Relaxed crystal structures

CoSn(PO4)2 (P21/m), relaxed in r2SCAN+U:
{"group": "P2_1/m", "cell": {"a": 4.89, "b": 5.892, "c": 9.903, "beta": 90.52}, "sites": [["Co", "2e", 0.0776, 0.25, 0.2202], ["Sn", "2e", 0.4354, 0.25, 0.7217], ["P", "2e", 0.6127, 0.25, 0.4095], ["P", "2e", 0.872, 0.25, 0.9094], ["O", "2e", 0.1776, 0.25, 0.8771], ["O", "2e", 0.3097, 0.25, 0.3879], ["O", "2e", 0.6851, 0.25, 0.561], ["O", "2e", 0.8334, 0.25, 0.0587], ["O", "4f", 0.28, 0.5494, 0.1655], ["O", "4f", 0.241, 0.5436, 0.6595]]}

CoPO4 (Cc), relaxed in r2SCAN+U:
{"group": "Cc", "cell": {"a": 8.462, "b": 5.276, "c": 8.773, "beta": 108.44}, "sites": [["Co", "4a", 0, 0.2178, 0], ["P", "4a", 0.1196, 0.2927, 0.3704], ["O", "4a", 0.0547, 0.111, 0.4741], ["O", "4a", 0.143, 0.4447, 0.95], ["O", "4a", 0.2886, 0.2078, 0.3577], ["O", "4a", 0.492, 0.1968, 0.7009]]}

Co3(PO4)2 (P21/c), relaxed in r2SCAN+U:
{"group": "P2_1/c", "cell": {"a": 5.064, "b": 8.371, "c": 8.798, "beta": 120.79}, "sites": [["Co", "2a", 0, 0, 0], ["Co", "4e", 0.0195, 0.1395, 0.6147], ["P", "4e", 0.3425, 0.6944, 0.3027], ["O", "4e", 0.1955, 0.6371, 0.7441], ["O", "4e", 0.1889, 0.5795, 0.1431], ["O", "4e", 0.2767, 0.6432, 0.4472], ["O", "4e", 0.3102, 0.1951, 0.1267]]}

CoP2O7 (P21/c), relaxed in r2SCAN+U:
{"group": "P2_1/c", "cell": {"a": 7.029, "b": 7.757, "c": 8.915, "beta": 110.12}, "sites": [["Co", "4e", 0.2351, 0.0078, 0.2519], ["P", "4e", 0.1698, 0.7002, 0.4419], ["P", "4e", 0.4292, 0.2406, 0.5584], ["O", "4e", 0.0253, 0.5877, 0.3125], ["O", "4e", 0.1592, 0.6068, 0.9106], ["O", "4e", 0.1628, 0.6769, 0.6104], ["O", "4e", 0.2748, 0.1439, 0.0906], ["O", "4e", 0.3361, 0.1918, 0.3823], ["O", "4e", 0.3828, 0.6393, 0.4326], ["O", "4e", 0.4962, 0.5902, 0.825]]}

Co3(P2O7)2 (P21/c), relaxed in r2SCAN+U:
{"group": "P2_1/c", "cell": {"a": 7.196, "b": 7.783, "c": 9.269, "beta": 109.77}, "sites": [["Co", "2a", 0, 0, 0], ["Co", "4e", 0.1956, 0.1251, 0.5312], ["P", "4e", 0.1137, 0.7121, 0.8019], ["P", "4e", 0.4007, 0.0406, 0.2895], ["O", "4e", 0.0011, 0.2137, 0.8711], ["O", "4e", 0.0345, 0.5796, 0.8884], ["O", "4e", 0.1312, 0.615, 0.3795], ["O", "4e", 0.2664, 0.1069, 0.1318], ["O", "4e", 0.3257, 0.6507, 0.8095], ["O", "4e", 0.3721, 0.152, 0.4137], ["O", "4e", 0.3851, 0.5127, 0.1923]]}

CoO2 (C2/m), relaxed in r2SCAN+U:
{"group": "C2/m", "cell": {"a": 13.177, "b": 2.846, "c": 9.238, "beta": 133.54}, "sites": [["Co", "4i", 0.1486, 0, 0.4803], ["Co", "4i", 0.3363, 0, 0.182], ["O", "4i", 0.0408, 0, 0.7162], ["O", "4i", 0.2924, 0, 0.9439], ["O", "4i", 0.3402, 0, 0.6413], ["O", "4i", 0.3478, 0, 0.3879]]}

CoP2O6 (C2/c), relaxed in r2SCAN+U:
{"group": "C2/c", "cell": {"a": 11.808, "b": 8.31, "c": 9.961, "beta": 118.6}, "sites": [["Co", "4c", 0.25, 0.25, 0], ["Co", "4e", 0, 0.5527, 0.25], ["P", "8f", 0.009, 0.2372, 0.4764], ["P", "8f", 0.1964, 0.0077, 0.6957], ["O", "8f", 0.0348, 0.3795, 0.408], ["O", "8f", 0.0477, 0.2574, 0.917], ["O", "8f", 0.0793, 0.113, 0.1558], ["O", "8f", 0.1406, 0.1387, 0.5622], ["O", "8f", 0.201, 0.4197, 0.8239], ["O", "8f", 0.2329, 0.0791, 0.846]]}

Co2P5O15 (P2/c), relaxed in r2SCAN+U:
{"group": "P2/c", "cell": {"a": 5.236, "b": 7.953, "c": 13.302, "beta": 106.39}, "sites": [["Co", "4g", 0.0764, 0.21, 0.4727], ["P", "2e", 0, 0.4267, 0.25], ["P", "4g", 0.3554, 0.3242, 0.8916], ["P", "4g", 0.5097, 0.018, 0.3593], ["O", "2f", 0.5, 0.099, 0.25], ["O", "4g", 0.0669, 0.3351, 0.1633], ["O", "4g", 0.1607, 0.3022, 0.9531], ["O", "4g", 0.2001, 0.0099, 0.5838], ["O", "4g", 0.2468, 0.4489, 0.7965], ["O", "4g", 0.3556, 0.125, 0.4115], ["O", "4g", 0.3586, 0.1546, 0.8253], ["O", "4g", 0.3636, 0.3679, 0.5531]]}

Co2P3O10 (P-1), relaxed in r2SCAN+U:
{"group": "P-1", "cell": {"a": 7.734, "b": 7.762, "c": 9.861, "alpha": 88.29, "beta": 116.52, "gamma": 118.84}, "sites": [["Co", "2i", 0.2905, 0.2841, 0.4941], ["Co", "2i", 0.2946, 0.8153, 0.0121], ["P", "2i", 0.1693, 0.5458, 0.2444], ["P", "2i", 0.1847, 0.9309, 0.257], ["P", "2i", 0.2029, 0.0832, 0.7508], ["O", "2i", 0.0662, 0.1138, 0.8246], ["O", "2i", 0.0734, 0.6387, 0.8226], ["O", "2i", 0.0452, 0.8906, 0.627], ["O", "2i", 0.162, 0.7285, 0.3085], ["O", "2i", 0.333, 0.5145, 0.3848], ["O", "2i", 0.2378, 0.5996, 0.1213], ["O", "2i", 0.2478, 0.9585, 0.1297], ["O", "2i", 0.3136, 0.272, 0.7016], ["O", "2i", 0.3402, 0.1004, 0.3979], ["O", "2i", 0.3813, 0.0604, 0.898]]}
